Relaxed surfaces of CsRb3Lu4O8 (R-3m)

Miller indices refer to the conventional cell with roughly a = 6.8 Å, c = 19.7 Å. A slab's termination, or an adsorbate's site, needn't be the most stable one. Unless it was free, the lattice is the bulk crystal's, which may come from another functional.

A (01-12) slab (3 Cs, 12 Lu, 24 O and 9 Rb atoms), relaxed in r2SCAN with the first 16 atoms held:
48
Lattice="6.8282 0 0 0 7.6763 0 0 0 29.6128" pbc="T T F"
O 0 0.749 13.264
O 3.414 0.767 13.282
Rb 1.707 3.121 13.542
Rb 5.121 3.121 13.542
Lu 1.707 6.959 13.542
Lu 5.121 6.959 13.542
O 0 5.475 13.802
O 3.414 5.492 13.819
O 1.712 6.903 15.809
O 5.116 6.903 15.809
Cs 0 1.602 16.079
Rb 3.414 1.602 16.079
Lu 0 5.441 16.079
Lu 3.414 5.441 16.079
O 1.712 3.979 16.349
O 5.116 3.979 16.349
Rb 1.701 6.243 8.078
Rb 5.128 6.243 8.078
O 3.414 3.691 8.265
O 0 3.752 8.396
O 0 0.848 8.724
Lu 1.7 2.379 8.65
Lu 5.128 2.379 8.65
O 3.414 0.831 8.766
O 1.701 2.256 10.765
O 5.127 2.256 10.765
Cs 3.414 4.726 10.926
Lu 0 0.749 11.007
Lu 3.414 0.757 11.007
Rb 0 4.712 10.989
O 1.697 7.018 11.279
O 5.132 7.018 11.279
O 3.414 5.393 18.348
O 0 5.401 18.363
Lu 1.713 3.975 18.614
Lu 5.115 3.975 18.614
Rb 1.733 7.655 18.656
Rb 5.096 7.655 18.656
O 3.414 2.444 18.819
O 0 2.456 18.851
Lu 0 2.292 20.945
Lu 3.414 2.312 20.927
O 1.703 3.83 20.863
O 5.125 3.83 20.863
O 1.716 0.95 21.249
O 5.112 0.95 21.249
Rb 0 6.087 21.353
Cs 3.414 6.21 21.958

A (10-14) slab (3 Cs, 12 Lu, 24 O and 9 Rb atoms), relaxed in r2SCAN:
48
Lattice="6.8282 0 0 0 10.2737 0 0 0 27.7535" pbc="T T F"
Rb 3.318 8.266 7.645
Lu 5.019 4.328 8.508
O 4.977 6.324 8.61
O 1.716 6.652 8.748
O 6.559 4.136 9.723
Cs 6.795 0.831 9.816
O 3.548 4.037 9.818
Lu 0.014 6.485 9.993
Lu 3.258 6.343 10.198
Rb 3.375 0.986 10.271
O 3.354 8.581 10.56
O 6.751 8.593 10.609
O 1.584 6.353 11.61
O 5.056 6.409 11.608
Rb 1.576 3.462 11.762
Rb 5.099 3.464 12.034
Lu 5.054 8.55 12.018
Lu 1.628 8.591 12.054
O 1.637 0.562 12.341
O 5.057 0.577 12.364
O 3.331 8.672 13.527
O 6.777 8.651 13.538
Lu 3.353 0.599 13.877
Lu 6.753 0.599 13.877
Cs 3.314 5.736 13.877
Rb 6.747 5.736 13.877
O 3.331 2.799 14.227
O 6.777 2.82 14.216
O 1.637 0.635 15.413
O 5.057 0.621 15.39
Lu 1.628 2.881 15.699
Lu 5.054 2.921 15.736
Rb 5.099 8.007 15.719
Rb 1.576 8.009 15.992
O 1.584 5.118 16.144
O 5.056 5.062 16.145
O 6.751 2.878 17.145
O 3.354 2.89 17.194
Rb 3.375 0.211 17.483
Lu 3.258 5.128 17.555
Lu 0.014 4.986 17.76
Cs 6.795 0.366 17.937
O 3.548 7.434 17.935
O 6.559 7.335 18.031
O 1.716 4.819 19.005
O 4.977 5.147 19.143
Lu 5.019 7.143 19.246
Rb 3.318 3.205 20.108

A (01-15) slab (4 Cs, 16 Lu, 32 O and 12 Rb atoms), relaxed in r2SCAN with the first 28 atoms held:
64
Lattice="6.8282 0 0 3.4141 11.854 0 0 0 28.6621" pbc="T T F"
Rb 1.707 1.584 11.857
Rb 5.121 1.584 11.857
Lu 3.414 7.511 11.857
Lu 6.828 7.511 11.857
O 5.116 8.948 12.239
O 8.54 8.948 12.239
O 3.414 3.6 13.1
O 6.828 3.608 13.124
Lu 1.707 5.053 13.5
Lu 5.121 5.053 13.5
Rb 3.414 10.98 13.5
Cs 6.828 10.98 13.5
O 3.414 6.497 13.877
O 6.828 6.505 13.901
O 1.702 1.157 14.762
O 5.126 1.157 14.762
Lu 3.414 2.594 15.143
Lu 6.828 2.594 15.143
Rb 5.121 8.521 15.143
Rb 8.535 8.521 15.143
O 1.702 4.031 15.525
O 5.126 4.031 15.525
O 3.414 10.537 16.386
O 6.828 10.546 16.409
Lu 1.707 0.136 16.786
Lu 5.121 0.136 16.786
Cs 3.414 6.063 16.786
Rb 6.828 6.063 16.786
Rb 5.12 8.438 7.61
Rb 8.537 8.438 7.61
O 5.116 10.969 8.286
O 8.541 10.969 8.286
Lu 3.414 0.533 8.766
Lu 6.828 0.523 8.792
O 1.705 1.884 9.071
O 5.124 1.884 9.071
Cs 6.828 4.368 9.67
O 3.414 8.601 9.791
O 6.828 8.591 9.801
Rb 3.414 4.188 10.185
Lu 5.119 9.977 10.306
Lu 8.537 9.977 10.306
O 3.414 11.427 10.708
O 6.828 11.43 10.66
O 5.119 6.088 11.494
O 8.538 6.088 11.494
O 3.414 1.566 17.24
O 6.828 1.577 17.154
O 5.133 8.116 17.983
O 8.524 8.116 17.983
Lu 3.414 9.576 18.376
Rb 1.663 3.514 18.541
Rb 5.165 3.514 18.541
Lu 6.828 9.544 18.464
O 5.117 10.966 18.826
O 8.54 10.966 18.826
O 6.828 5.699 19.479
O 3.414 5.687 19.624
Lu 5.135 7.085 19.857
Lu 8.522 7.085 19.857
Rb 3.414 0.733 20.017
O 3.414 8.452 20.335
O 6.828 8.427 20.371
Cs 3.414 10.718 21.566

A (10-11) slab (2 Cs, 8 Lu, 16 O and 6 Rb atoms), relaxed in r2SCAN with the first 12 atoms held:
32
Lattice="6.8282 0 0 -3.4141 6.8753 0 0 0 27.41" pbc="T T F"
Cs 0 0 12.284
Rb 3.414 0 12.284
Lu -1.707 3.438 12.284
Lu 1.707 3.438 12.284
O 3.414 2.628 13.555
O 0 2.653 13.554
O -1.702 5.073 13.855
O 1.702 5.073 13.855
Rb 1.707 0.848 15.116
Rb 5.121 0.848 15.116
Lu 0 4.285 15.116
Lu 3.414 4.285 15.116
O 1.703 3.417 8.445
O 5.125 3.417 8.445
Rb -1.708 5.91 9.039
Rb 1.708 5.91 9.039
Lu 0 2.8 9.524
Lu 3.414 2.781 9.52
O 1.719 1.78 10.747
O 5.109 1.78 10.747
O 0 4.317 11.015
O 3.414 4.281 11.01
O -1.685 3.494 16.402
O 1.685 3.494 16.402
O 3.414 5.949 16.563
O 0 5.963 16.673
Lu -1.673 5.042 17.835
Lu 1.673 5.042 17.835
Rb 0 1.795 18.111
O 0 4.353 19.033
O 3.414 5.04 19.175
Cs 3.414 3.597 21.168
